Relaxed structures: Pm-3m Fe4N(111) on Pm-3m PdCu3(111)

1 cell of Fe4N(111) on 1 of PdCu3(111), with [1-10] along [10-1]; the film is strained by −3.3% and −3.3% in the plane and +3.6% along its normal. The learned potential PET-MAD placed the film on the substrate, for up to three pairs of terminations. DFT then relaxed up to 6 Å on each side of the interface, with the rest of the substrate held and the rest of the film rigid, and the same atoms of each slab alone.

The interface (18 Cu, 24 Fe, 6 N and 6 Pd atoms), relaxed in r2SCAN+rVV10:
54
Lattice="5.1834 0 0 -2.5917 4.489 0 0 0 38.4" pbc="T T F"
Pd 2.592 1.5 6.649
Cu -0.001 1.469 6.703
Cu -1.323 3.76 6.705
Cu 1.32 3.759 6.703
Cu 1.304 0.757 8.769
Cu 3.878 0.756 8.768
Pd 0 2.996 8.769
Cu 2.591 2.986 8.768
Pd 0.001 0.002 10.855
Cu 2.592 0 10.865
Cu -1.296 2.246 10.865
Cu 1.293 2.248 10.866
Cu 0.004 1.492 12.968
Pd 2.595 1.496 12.967
Cu -1.293 3.739 12.969
Cu 1.3 3.74 12.963
Cu 1.306 0.738 15.074
Cu 3.902 0.737 15.066
Pd 0.012 2.985 15.074
Cu 2.6 2.99 15.068
Cu 1.305 2.225 17.192
Cu 3.875 2.221 17.158
Cu 0.004 4.484 17.193
Pd 2.591 4.471 17.203
Fe -0.071 1.546 19.287
Fe 2.648 1.521 19.252
Fe -1.279 3.635 19.287
Fe 1.285 3.723 19.365
N 1.299 0.734 20.365
Fe 1.299 2.222 21.528
Fe -0.005 4.481 21.528
Fe 2.599 4.476 21.525
Fe 3.888 2.229 21.584
N 1.3 3.727 22.675
Fe 1.303 0.736 23.812
Fe 3.895 0.734 23.826
Fe 0.006 2.978 23.825
Fe 2.598 2.978 23.824
N 3.893 2.232 24.981
Fe 0.005 1.483 26.115
Fe 2.597 1.483 26.115
Fe -1.291 3.728 26.115
Fe 1.301 3.728 26.115
N 1.301 0.735 27.248
Fe 1.301 2.232 28.381
Fe 3.893 2.232 28.381
Fe 0.005 4.476 28.381
Fe 2.597 4.476 28.381
N 1.301 3.728 29.515
Fe 1.301 0.735 30.648
Fe 3.892 0.735 30.648
Fe 0.005 2.98 30.648
Fe 2.597 2.98 30.648
N 3.893 2.232 31.781

The slab of Pm-3m PdCu3(111) alone (18 Cu and 6 Pd atoms), relaxed in r2SCAN+rVV10:
24
Lattice="5.1834 0 0 -2.5917 4.489 0 0 0 24" pbc="T T F"
Pd 2.592 1.5 6.741
Cu -0.001 1.469 6.794
Cu -1.323 3.76 6.796
Cu 1.32 3.759 6.794
Cu 1.304 0.757 8.86
Cu 3.878 0.756 8.86
Pd 0 2.996 8.861
Cu 2.591 2.986 8.86
Pd 0.001 0.002 10.946
Cu 2.592 0 10.957
Cu -1.296 2.246 10.956
Cu 1.293 2.248 10.958
Cu 0 1.497 13.043
Cu -1.296 3.741 13.043
Cu 1.295 3.74 13.042
Pd 2.593 1.496 13.056
Cu 1.285 0.741 15.138
Cu 3.898 0.743 15.139
Pd 0.003 2.993 15.139
Cu 2.593 3.003 15.138
Cu 2.592 0.029 17.202
Cu 1.322 2.228 17.201
Cu 3.861 2.229 17.202
Pd 5.183 0 17.259

The strained slab of Pm-3m Fe4N(111) alone (24 Fe and 6 N atoms), relaxed in r2SCAN+rVV10:
30
Lattice="5.1834 0 0 -2.5917 4.489 0 0 0 25.6" pbc="T T F"
Fe 2.681 1.551 6.531
Fe -1.296 3.64 6.526
Fe -0.078 1.545 6.564
Fe 1.301 3.741 6.646
N 1.311 0.74 7.569
Fe -1.28 2.235 8.841
Fe 1.316 2.22 8.789
Fe -2.561 4.483 8.788
Fe 0.006 4.485 8.775
N 1.309 3.733 9.925
Fe 1.307 0.741 11.048
Fe 3.899 0.74 11.076
Fe 0.013 2.986 11.076
Fe 2.602 2.986 11.078
N -1.285 2.237 12.233
Fe 0.011 1.489 13.367
Fe 2.602 1.489 13.367
Fe -1.285 3.733 13.367
Fe 1.307 3.733 13.367
N 1.307 0.741 14.5
Fe -1.285 2.237 15.633
Fe 1.307 2.237 15.633
Fe -2.581 4.481 15.633
Fe 0.011 4.481 15.633
N 1.307 3.733 16.767
Fe 1.307 0.741 17.9
Fe 3.898 0.741 17.9
Fe 0.011 2.985 17.9
Fe 2.602 2.985 17.9
N -1.285 2.237 19.033

The interface (18 Cu, 24 Fe, 6 N and 6 Pd atoms), relaxed in r2SCAN+rVV10:
54
Lattice="5.1834 0 0 -2.5917 4.489 0 0 0 38.4" pbc="T T F"
Pd 2.592 1.5 7.141
Cu -0.001 1.469 7.194
Cu -1.323 3.76 7.196
Cu 1.32 3.759 7.194
Cu 1.304 0.757 9.26
Cu 3.878 0.756 9.26
Pd 0 2.996 9.261
Cu 2.591 2.986 9.259
Pd 0.001 0.002 11.346
Cu 2.592 0 11.357
Cu -1.296 2.246 11.356
Cu 1.293 2.248 11.358
Cu -0.001 1.498 13.443
Cu -1.295 3.74 13.443
Cu 1.294 3.741 13.443
Pd 2.591 1.497 13.458
Cu 1.288 0.735 15.544
Cu 3.905 0.737 15.547
Pd 0.007 2.987 15.534
Cu 2.598 3.004 15.544
Cu -1.237 2.279 17.642
Cu 1.236 2.276 17.637
Cu -0.003 4.416 17.643
Pd 2.589 4.488 17.711
N 2.589 1.494 18.784
Fe 1.311 0.751 19.918
Fe 3.871 0.754 19.913
Fe 2.593 2.973 19.917
Fe 0.001 2.988 20.092
N 2.587 4.487 21.051
Fe -0.005 1.491 22.213
Fe 2.585 1.495 22.2
Fe -1.305 3.741 22.216
Fe 1.294 3.741 22.213
N -0.003 2.989 23.36
Fe 1.293 2.241 24.505
Fe 3.882 2.241 24.504
Fe -0.005 4.488 24.504
Fe 2.587 4.487 24.483
N 2.589 1.493 25.66
Fe 1.293 0.745 26.794
Fe 3.885 0.745 26.794
Fe -0.003 2.989 26.794
Fe 2.589 2.989 26.794
N 2.589 4.485 27.927
Fe -0.003 1.493 29.06
Fe 2.589 1.493 29.06
Fe -1.298 3.737 29.06
Fe 1.293 3.737 29.06
N -0.003 2.989 30.194
Fe 1.293 2.241 31.327
Fe 3.885 2.241 31.327
Fe -0.003 4.485 31.327
Fe 2.589 4.485 31.327

The strained slab of Pm-3m Fe4N(111) alone (24 Fe and 6 N atoms), relaxed in r2SCAN+rVV10:
30
Lattice="5.1834 0 0 -2.5917 4.489 0 0 0 25.6" pbc="T T F"
N 2.589 1.494 6.539
Fe 1.314 0.762 7.601
Fe 3.85 0.761 7.604
Fe 2.582 2.961 7.6
Fe 0.001 2.988 7.937
N 2.584 4.488 8.748
Fe -0.005 1.484 9.931
Fe 2.586 1.493 9.926
Fe -1.309 3.743 9.93
Fe 1.298 3.742 9.931
N -0.006 2.99 11.074
Fe 2.582 0.001 12.213
Fe 1.291 2.241 12.213
Fe 3.877 2.243 12.213
Fe 2.583 4.488 12.194
N 2.587 1.493 13.367
Fe 1.291 0.745 14.5
Fe 3.883 0.745 14.5
Fe -0.005 2.99 14.5
Fe 2.587 2.99 14.5
N 2.587 4.486 15.633
Fe -0.005 1.493 16.767
Fe 2.587 1.493 16.767
Fe -1.3 3.738 16.767
Fe 1.291 3.738 16.767
N -0.005 2.99 17.9
Fe 1.291 2.241 19.033
Fe 3.883 2.241 19.033
Fe -0.005 4.486 19.033
Fe 2.587 4.486 19.033
